Crystal record: KAgCl2 (P-3m1)

The formula and the starting structure were drawn at random, so another structure may well be more stable.

How was it computed?
VASP relaxed the cell in PBE, with PBE PAW potentials (Cl, K_sv, Ag), a 520 eV cutoff, Gaussian smearing of 0.02 eV. That geometry also served for the hybrid HSEsol (VASP) and r2SCAN (VASP). A copy was also relaxed with the machine-learned potential PET-OMAD-S.

Computing times, on virtual CPUs of a shared server
Method | k-points | One run
PBE (VASP) | 8×8×4 | 53 s on 1 CPU
r2SCAN (VASP) | 8×8×4 | 9.6 min on 1 CPU
HSEsol (VASP) | 4×4×2 | 5.1 min on 1 CPU
PET-OMAD-S | n/a | under 1 s on 1 CPU
One run is the wall time to compute the 4-atom cell from scratch, at fixed geometry with those k-points, plus any analysis of its bands, orbitals and charges, which differs between methods.

A machine-learned potential finds that this structure, once disturbed, distorts and gains at least 53 meV per atom.

Where are the atoms?
The crystal is trigonal (P-3m1). Its primitive cell in JSON:
{"lattice_angstrom": [[4.1603, 0.0, 0.0], [-2.0801, 3.6029, 0.0], [0.0, 0.0, 7.1067]], "species": ["Cl", "Cl", "K", "Ag"], "fractional": [[0.3333, 0.6667, 0.7154], [0.6667, 0.3333, 0.2846], [0.0, 0.0, 0.0], [0.0, 0.0, 0.5]]}

What is known of its stability?
At 0 K, PBE finds no imaginary vibration at the zone centre.

What does the calculation predict?
Property | Method and value
Band gap (eV) | PBE gives 2.58, HSEsol gives 3.96, r2SCAN gives 3.11
Formation energy (eV/atom) | PBE gives −1.167, PET-OMAD-S gives −1.154
Volume per atom (Å³) | PBE gives 26.63, PET-OMAD-S gives 24.56
Bulk modulus (GPa) | PET-OMAD-S gives 32
Harmonic-mean electron mass (m_e) | PBE gives 0.395
Harmonic-mean hole mass (m_e) | PBE gives 1.60
Highest TO phonon at Γ (cm⁻¹) | PBE gives 168, PET-OMAD-S gives 180

In PBE the gap is indirect; the valence edge is mainly Ag d and Cl p; the conduction edge is mainly Ag s and Cl s.